Relaxed point defects in Ni3GaSi5 (Imm2)

Each is one defect in a periodic cell, named by the atoms that it adds and removes. Nearby atoms may have rearranged, and its site needn't be the most stable one. Unless it was free, the lattice is the bulk crystal's, which may come from another functional.

One interstitial H atom (Ga5HNi15Si25), relaxed in PBEsol with the lattice free:
46
Lattice="5.6785 -5.6966 -2.7321 -7.6247 -0.0665 -5.4366 26.7035 0.2284 5.4125" pbc="T T T"
Si -0.017 -5.742 -6.838
Ni -0.01 -3.762 -5.545
Ni 3.812 -3.767 -5.537
Ga 15.202 -5.603 -4.165
Si 1.898 -3.828 -4.16
Si -0.026 -1.912 -4.15
Si 3.804 -1.899 -4.164
Si 5.721 -3.821 -4.148
Si 9.543 -3.764 -4.148
Si -1.942 -0.059 -4.047
H 12.203 -4.535 -2.834
Ni 1.891 -1.933 -2.845
Ni 5.718 -1.942 -2.848
Ni 9.539 -1.883 -2.811
Ni 13.265 -5.574 -2.715
Ni 20.95 -5.564 -2.731
Si 20.961 -3.637 -1.479
Si 3.803 -1.88 -1.454
Ga 5.661 -0.002 -1.514
Si 15.223 -5.597 -1.419
Si 5.711 -3.788 -1.443
Si 9.52 -3.749 -1.435
Si 17.154 -3.692 -1.439
Si 13.379 -3.645 -1.366
Si 7.623 -1.824 -1.443
Si 11.454 -1.808 -1.439
Si 15.278 -1.768 -1.432
Ga -1.895 -0.029 -1.397
Ga 1.921 0.006 -1.418
Ni 22.89 -3.583 -0.152
Ni 15.275 -3.649 -0.083
Ni 19.07 -3.626 -0.126
Ni 3.831 0.015 0.017
Ni 11.441 0.092 -0.008
Ni 19.097 0.138 0.001
Si 21.003 -3.597 1.192
Ga 26.665 -5.508 1.258
Si 24.784 -3.639 1.255
Si 15.258 -1.789 1.284
Si 19.066 -1.771 1.286
Si 22.891 -1.739 1.269
Si 13.363 0.106 1.285
Si 17.191 0.139 1.308
Ni 20.995 -1.783 2.609
Ni 24.788 -1.781 2.618
Si 26.709 -1.681 3.981
